Relaxed structures from a DFT study of Al(C2H5)3Cl adsorbed on Al-terminated RuAl(100)

They can include metastable forms and reference structures, such as a clean host or a free molecule. Learned potentials proposed many of the starting structures, and made any amorphous part.

A slab (Al49C6ClH15Ru36), relaxed in rev-vdW-DF2 with the first 48 atoms held:
107
Lattice="10.7907 0 0 -4.1503 9.9606 0 0 0 27.5" pbc="T T F"
Al 0 0 6
Al 4.15 0.83 6
Al 8.3 1.66 6
Al 1.66 2.49 6
Al 5.81 3.32 6
Al -0.83 4.15 6
Al 3.32 4.98 6
Al 7.471 5.81 6
Al 0.83 6.64 6
Al 4.98 7.471 6
Al -1.66 8.3 6
Al 2.49 9.131 6
Ru 2.075 0.415 7.496
Ru 6.225 1.245 7.496
Ru -0.415 2.075 7.496
Ru 3.735 2.905 7.496
Ru 7.886 3.735 7.496
Ru 1.245 4.565 7.496
Ru 5.395 5.395 7.496
Ru -1.245 6.225 7.496
Ru 2.905 7.056 7.496
Ru 7.055 7.886 7.496
Ru 0.415 8.716 7.496
Ru 4.565 9.546 7.496
Al 0 0 8.993
Al 4.15 0.83 8.993
Al 8.3 1.66 8.993
Al 1.66 2.49 8.993
Al 5.81 3.32 8.993
Al -0.83 4.15 8.993
Al 3.32 4.98 8.993
Al 7.471 5.81 8.993
Al 0.83 6.64 8.993
Al 4.98 7.471 8.993
Al -1.66 8.3 8.993
Al 2.49 9.131 8.993
Ru 2.075 0.415 10.489
Ru 6.225 1.245 10.489
Ru -0.415 2.075 10.489
Ru 3.735 2.905 10.489
Ru 7.886 3.735 10.489
Ru 1.245 4.565 10.489
Ru 5.395 5.395 10.489
Ru -1.245 6.225 10.489
Ru 2.905 7.056 10.489
Ru 7.055 7.886 10.489
Ru 0.415 8.716 10.489
Ru 4.565 9.546 10.489
Al 0.036 0.008 12.02
Al 4.113 0.824 12.005
Al 8.326 1.66 11.96
Al 1.671 2.438 12.027
Al 5.791 3.316 11.96
Al -0.831 4.134 11.954
Al 3.321 4.971 11.954
Al 7.465 5.825 11.956
Al 0.827 6.65 11.954
Al 4.994 7.481 11.962
Al -1.672 8.347 12.024
Al 2.479 9.13 11.961
Ru 6.25 1.253 13.483
Ru -0.381 2.066 13.543
Ru 3.703 2.9 13.546
Ru 7.872 3.733 13.494
Ru 1.248 4.553 13.47
Ru 5.387 5.396 13.485
Ru -1.252 6.218 13.48
Ru 2.911 7.06 13.492
Ru 7.065 7.912 13.544
Ru 0.395 8.715 13.54
Ru 4.559 9.547 13.512
Ru 2.066 0.417 14.005
Al -0.836 4.155 14.738
Al 7.451 5.806 14.745
Al 0.841 6.611 14.732
Al 4.291 0.873 14.819
Al 8.323 1.679 14.77
Al 5.79 3.328 14.771
Al 3.315 4.994 14.76
Al 4.989 7.463 14.772
Al 2.483 9.123 14.772
Al -1.635 8.107 14.988
Al 6.495 9.951 14.968
Al 1.612 2.657 15.132
Al 2.212 0.144 16.569
H 2.345 5.172 17.034
C 1.419 3.178 17.121
H 0.004 6.453 17.085
H -2.373 7.103 17.075
H 0.382 3.577 17.174
C -1.626 7.914 17.167
Cl 0.009 0.029 17.382
H 3.814 1.868 17.644
H 3.431 3.898 17.636
C 2.383 4.243 17.645
H 0.527 8.07 17.61
H 4.505 0.256 17.707
C -0.295 7.342 17.674
H 1.404 2.345 17.84
C 3.567 0.82 17.879
H -2.065 8.485 18.008
H 2.161 4.567 18.678
H -0.359 7 18.721
C 3.186 0.705 19.365
H 2.275 1.28 19.595
H -1.159 9.622 19.66
H 3.986 1.081 20.023

A slab (Al49C6ClH15Ru36), relaxed in rev-vdW-DF2 with the first 48 atoms held:
107
Lattice="10.7907 0 0 -4.1503 9.9606 0 0 0 27.5" pbc="T T F"
Al 0 0 6
Al 4.15 0.83 6
Al 8.3 1.66 6
Al 1.66 2.49 6
Al 5.81 3.32 6
Al -0.83 4.15 6
Al 3.32 4.98 6
Al 7.471 5.81 6
Al 0.83 6.64 6
Al 4.98 7.471 6
Al -1.66 8.3 6
Al 2.49 9.131 6
Ru 2.075 0.415 7.496
Ru 6.225 1.245 7.496
Ru -0.415 2.075 7.496
Ru 3.735 2.905 7.496
Ru 7.886 3.735 7.496
Ru 1.245 4.565 7.496
Ru 5.395 5.395 7.496
Ru -1.245 6.225 7.496
Ru 2.905 7.056 7.496
Ru 7.055 7.886 7.496
Ru 0.415 8.716 7.496
Ru 4.565 9.546 7.496
Al 0 0 8.993
Al 4.15 0.83 8.993
Al 8.3 1.66 8.993
Al 1.66 2.49 8.993
Al 5.81 3.32 8.993
Al -0.83 4.15 8.993
Al 3.32 4.98 8.993
Al 7.471 5.81 8.993
Al 0.83 6.64 8.993
Al 4.98 7.471 8.993
Al -1.66 8.3 8.993
Al 2.49 9.131 8.993
Ru 2.075 0.415 10.489
Ru 6.225 1.245 10.489
Ru -0.415 2.075 10.489
Ru 3.735 2.905 10.489
Ru 7.886 3.735 10.489
Ru 1.245 4.565 10.489
Ru 5.395 5.395 10.489
Ru -1.245 6.225 10.489
Ru 2.905 7.056 10.489
Ru 7.055 7.886 10.489
Ru 0.415 8.716 10.489
Ru 4.565 9.546 10.489
Al 0.825 6.628 11.949
Al 0.018 0.012 11.969
Al 4.137 0.875 12.028
Al 8.29 1.661 11.968
Al 1.694 2.49 12.018
Al 5.775 3.309 12.007
Al -0.819 4.143 11.961
Al 3.331 4.929 12.01
Al 7.46 5.804 11.96
Al 4.989 7.464 11.952
Al -1.666 8.317 11.959
Al 2.489 9.152 11.951
Ru 6.198 1.245 13.541
Ru -0.421 2.075 13.531
Ru 7.894 3.737 13.504
Ru 1.261 4.554 13.524
Ru 5.382 5.384 13.531
Ru -1.255 6.223 13.493
Ru 2.908 7.064 13.45
Ru 7.052 7.883 13.492
Ru 0.413 8.717 13.474
Ru 4.574 9.547 13.499
Ru 2.099 0.435 13.564
Ru 3.73 2.89 13.976
Al 0.829 6.65 14.727
Al 2.497 9.109 14.743
Al 8.282 1.648 14.78
Al -0.82 4.173 14.772
Al 7.459 5.817 14.779
Al 4.979 7.473 14.76
Al -1.666 8.29 14.752
Al -4.136 9.948 14.774
Al 1.541 2.47 14.944
Al 5.921 3.34 14.861
Al 3.28 5.142 14.924
Al 4.188 0.635 15.097
Al 3.63 2.908 16.633
H 0.891 3.066 16.99
C 4.299 0.231 17.137
Cl 3.129 5.419 17.197
H 0.229 7.998 17.156
H -1.433 8.637 17.161
H 1.228 0.415 17.27
H 5.382 0.253 17.357
C 1.753 2.546 17.473
H 5.752 4.11 17.483
C -0.402 8.816 17.541
H 6.019 2.357 17.573
C 5.275 3.15 17.771
H 3.878 0.952 17.859
C 1.27 1.206 18.04
H 1.929 3.249 18.311
H 0.262 1.29 18.479
H -0.468 8.686 18.635
H 1.941 0.837 18.829
C 4.98 3.198 19.281
H 4.267 4.001 19.521
H 4.545 2.249 19.636
H 5.89 3.379 19.876

A slab (Al49C6ClH15Ru36), relaxed in rev-vdW-DF2 with the first 48 atoms held:
107
Lattice="10.7907 0 0 -4.1503 9.9606 0 0 0 27.5" pbc="T T F"
Al 0 0 6
Al 4.15 0.83 6
Al 8.3 1.66 6
Al 1.66 2.49 6
Al 5.81 3.32 6
Al -0.83 4.15 6
Al 3.32 4.98 6
Al 7.471 5.81 6
Al 0.83 6.64 6
Al 4.98 7.471 6
Al -1.66 8.3 6
Al 2.49 9.131 6
Ru 2.075 0.415 7.496
Ru 6.225 1.245 7.496
Ru -0.415 2.075 7.496
Ru 3.735 2.905 7.496
Ru 7.886 3.735 7.496
Ru 1.245 4.565 7.496
Ru 5.395 5.395 7.496
Ru -1.245 6.225 7.496
Ru 2.905 7.056 7.496
Ru 7.055 7.886 7.496
Ru 0.415 8.716 7.496
Ru 4.565 9.546 7.496
Al 0 0 8.993
Al 4.15 0.83 8.993
Al 8.3 1.66 8.993
Al 1.66 2.49 8.993
Al 5.81 3.32 8.993
Al -0.83 4.15 8.993
Al 3.32 4.98 8.993
Al 7.471 5.81 8.993
Al 0.83 6.64 8.993
Al 4.98 7.471 8.993
Al -1.66 8.3 8.993
Al 2.49 9.131 8.993
Ru 2.075 0.415 10.489
Ru 6.225 1.245 10.489
Ru -0.415 2.075 10.489
Ru 3.735 2.905 10.489
Ru 7.886 3.735 10.489
Ru 1.245 4.565 10.489
Ru 5.395 5.395 10.489
Ru -1.245 6.225 10.489
Ru 2.905 7.056 10.489
Ru 7.055 7.886 10.489
Ru 0.415 8.716 10.489
Ru 4.565 9.546 10.489
Al -0.011 0.051 12.011
Al 4.14 0.835 11.962
Al 8.337 1.668 12.003
Al 1.625 2.489 12.015
Al 5.815 3.319 11.966
Al -0.819 4.112 12.023
Al 3.306 4.969 11.967
Al 7.475 5.79 11.952
Al 0.833 6.625 11.961
Al 4.971 7.477 11.953
Al -1.652 8.313 11.952
Al 2.503 9.136 11.963
Ru 7.054 7.883 13.443
Ru 2.059 0.425 13.52
Ru 6.217 1.24 13.501
Ru 3.734 2.904 13.531
Ru 7.901 3.734 13.537
Ru 5.388 5.394 13.503
Ru -1.245 6.238 13.494
Ru 2.911 7.057 13.492
Ru 0.424 8.717 13.501
Ru 4.588 9.552 13.541
Ru 1.231 4.541 13.553
Ru -0.407 2.078 13.928
Al 7.457 5.836 14.741
Al 4.138 0.811 14.769
Al 8.198 1.633 14.845
Al 5.821 3.326 14.777
Al 3.308 4.991 14.777
Al 0.842 6.645 14.752
Al 4.991 7.467 14.766
Al -1.668 8.305 14.755
Al 2.507 9.123 14.78
Al 1.768 2.495 14.961
Al -0.875 4.325 14.989
Al 6.693 9.813 14.971
Al -0.371 2.346 16.583
H 2.422 1.86 16.913
C -0.89 4.539 17.142
H -0.176 5.384 17.108
H 8.227 5.959 17.081
Cl -3.728 9.268 17.157
H 2.241 4.544 17.323
C 1.582 2.437 17.367
H 8.737 0.574 17.493
H 7.739 4.299 17.508
H 8.028 2.19 17.598
C 8.536 5.047 17.631
C 8.963 1.618 17.768
C 2.15 3.7 18.031
H -0.474 3.952 17.984
H 1.3 1.702 18.147
H 3.149 3.522 18.46
H 8.558 5.343 18.694
H 1.505 4.052 18.85
C 9.299 1.668 19.27
H 10.175 1.041 19.495
H 9.525 2.692 19.611
H 8.466 1.301 19.892

A slab (Al49C6ClH15Ru36), relaxed in rev-vdW-DF2 with the first 48 atoms held:
107
Lattice="10.7907 0 0 -4.1503 9.9606 0 0 0 27.5" pbc="T T F"
Al 0 0 6
Al 4.15 0.83 6
Al 8.3 1.66 6
Al 1.66 2.49 6
Al 5.81 3.32 6
Al -0.83 4.15 6
Al 3.32 4.98 6
Al 7.471 5.81 6
Al 0.83 6.64 6
Al 4.98 7.471 6
Al -1.66 8.3 6
Al 2.49 9.131 6
Ru 2.075 0.415 7.496
Ru 6.225 1.245 7.496
Ru -0.415 2.075 7.496
Ru 3.735 2.905 7.496
Ru 7.886 3.735 7.496
Ru 1.245 4.565 7.496
Ru 5.395 5.395 7.496
Ru -1.245 6.225 7.496
Ru 2.905 7.056 7.496
Ru 7.055 7.886 7.496
Ru 0.415 8.716 7.496
Ru 4.565 9.546 7.496
Al 0 0 8.993
Al 4.15 0.83 8.993
Al 8.3 1.66 8.993
Al 1.66 2.49 8.993
Al 5.81 3.32 8.993
Al -0.83 4.15 8.993
Al 3.32 4.98 8.993
Al 7.471 5.81 8.993
Al 0.83 6.64 8.993
Al 4.98 7.471 8.993
Al -1.66 8.3 8.993
Al 2.49 9.131 8.993
Ru 2.075 0.415 10.489
Ru 6.225 1.245 10.489
Ru -0.415 2.075 10.489
Ru 3.735 2.905 10.489
Ru 7.886 3.735 10.489
Ru 1.245 4.565 10.489
Ru 5.395 5.395 10.489
Ru -1.245 6.225 10.489
Ru 2.905 7.056 10.489
Ru 7.055 7.886 10.489
Ru 0.415 8.716 10.489
Ru 4.565 9.546 10.489
Al 10.788 0.002 11.968
Al 4.161 0.837 11.973
Al 8.298 1.662 11.988
Al 1.659 2.491 11.973
Al 5.812 3.319 11.986
Al -0.839 4.144 11.974
Al 3.322 4.979 11.972
Al 7.468 5.797 11.973
Al 0.833 6.638 11.965
Al 4.98 7.471 11.973
Al -1.661 8.301 11.964
Al 2.492 9.141 11.974
Ru 2.078 0.412 13.521
Ru -0.424 2.071 13.533
Ru 3.737 2.908 13.539
Ru 1.241 4.567 13.526
Ru 5.394 5.392 13.539
Ru -1.241 6.228 13.514
Ru 2.902 7.059 13.526
Ru 7.059 7.884 13.521
Ru 0.415 8.711 13.514
Ru 4.565 9.556 13.533
Ru 6.243 1.26 13.561
Ru 7.879 3.713 13.561
Al 0.001 -0.001 14.787
Al 4.159 0.825 14.778
Al 1.653 2.488 14.79
Al -0.839 4.148 14.791
Al 3.316 4.983 14.798
Al 7.479 5.804 14.778
Al 0.828 6.642 14.799
Al 4.98 7.478 14.79
Al -1.656 8.298 14.795
Al 2.488 9.14 14.791
Al 5.797 3.329 14.887
Al 8.31 1.654 14.951
H 5.475 2.438 16.854
H 6.496 3.971 16.853
H 3.94 4.566 17.163
Cl 8.56 1.485 17.31
C 5.777 3.343 17.422
H -1.468 4.441 17.902
H 1.97 9.612 17.91
C 4.593 4.132 17.957
H 4.617 0.552 18.185
H 7.916 5.486 18.174
H 3.939 3.499 18.578
H 4.925 4.98 18.576
C 5.442 0.026 18.698
C 8.718 4.926 18.689
Al 7.013 2.522 18.806
H -1.424 5.678 19.171
H 0.847 9.101 19.183
C 6.182 0.949 19.682
C 8.149 3.894 19.676
H 6.954 0.371 20.221
H 8.978 3.403 20.216
H 5.479 1.291 20.464
H 7.564 4.415 20.457

A slab (Al49C6ClH15Ru36), relaxed in rev-vdW-DF2 with the first 48 atoms held:
107
Lattice="10.7907 0 0 -4.1503 9.9606 0 0 0 27.5" pbc="T T F"
Al 0 0 6
Al 4.15 0.83 6
Al 8.3 1.66 6
Al 1.66 2.49 6
Al 5.81 3.32 6
Al -0.83 4.15 6
Al 3.32 4.98 6
Al 7.471 5.81 6
Al 0.83 6.64 6
Al 4.98 7.471 6
Al -1.66 8.3 6
Al 2.49 9.131 6
Ru 2.075 0.415 7.496
Ru 6.225 1.245 7.496
Ru -0.415 2.075 7.496
Ru 3.735 2.905 7.496
Ru 7.886 3.735 7.496
Ru 1.245 4.565 7.496
Ru 5.395 5.395 7.496
Ru -1.245 6.225 7.496
Ru 2.905 7.056 7.496
Ru 7.055 7.886 7.496
Ru 0.415 8.716 7.496
Ru 4.565 9.546 7.496
Al 0 0 8.993
Al 4.15 0.83 8.993
Al 8.3 1.66 8.993
Al 1.66 2.49 8.993
Al 5.81 3.32 8.993
Al -0.83 4.15 8.993
Al 3.32 4.98 8.993
Al 7.471 5.81 8.993
Al 0.83 6.64 8.993
Al 4.98 7.471 8.993
Al -1.66 8.3 8.993
Al 2.49 9.131 8.993
Ru 2.075 0.415 10.489
Ru 6.225 1.245 10.489
Ru -0.415 2.075 10.489
Ru 3.735 2.905 10.489
Ru 7.886 3.735 10.489
Ru 1.245 4.565 10.489
Ru 5.395 5.395 10.489
Ru -1.245 6.225 10.489
Ru 2.905 7.056 10.489
Ru 7.055 7.886 10.489
Ru 0.415 8.716 10.489
Ru 4.565 9.546 10.489
Al 4.146 0.845 11.957
Al 8.3 1.671 11.951
Al 1.678 2.501 11.965
Al 5.796 3.37 12.027
Al -0.843 4.148 11.963
Al 3.356 4.986 12.021
Al 7.433 5.802 12.003
Al 0.852 6.638 11.958
Al 4.988 7.422 12.023
Al -1.677 8.296 11.957
Al 2.491 9.117 11.956
Al 6.644 9.949 11.955
Ru 2.075 0.413 13.487
Ru 6.218 1.255 13.473
Ru -0.409 2.078 13.491
Ru 7.855 3.726 13.535
Ru 1.239 4.563 13.516
Ru -1.223 6.229 13.482
Ru 2.925 7.04 13.542
Ru 7.034 7.871 13.543
Ru 0.401 8.713 13.492
Ru 4.569 9.549 13.478
Ru 3.76 2.928 13.551
Ru 5.389 5.392 14.001
Al 8.302 1.644 14.745
Al 2.471 9.15 14.722
Al 0.007 0.012 14.756
Al 4.145 0.828 14.754
Al 1.677 2.478 14.767
Al -0.844 4.138 14.771
Al 7.619 5.815 14.818
Al 0.845 6.655 14.77
Al -1.672 8.306 14.768
Al 3.188 4.937 14.969
Al 4.904 7.659 14.995
Al 5.822 3.15 15.125
Al 5.453 5.7 16.562
H 4.838 0.677 16.927
H 3.195 9.331 16.98
C 5.878 2.618 17.124
C 4.816 7.856 17.17
H 5.581 8.653 17.212
H 6.886 2.175 17.264
Cl 3.414 4.956 17.41
H -2.618 7.423 17.359
H 2.641 7.692 17.446
H 3.803 2.025 17.494
H 7.735 4.837 17.466
C 4.818 1.601 17.553
C 3.449 8.427 17.574
C 7.024 5.599 17.839
H 5.84 3.437 17.855
H 5.115 7.22 18.026
C 7.792 6.87 18.237
H 4.96 1.23 18.584
H 3.435 8.761 18.626
H 6.608 5.14 18.757
H 7.164 7.574 18.802
H -2.127 6.633 18.869
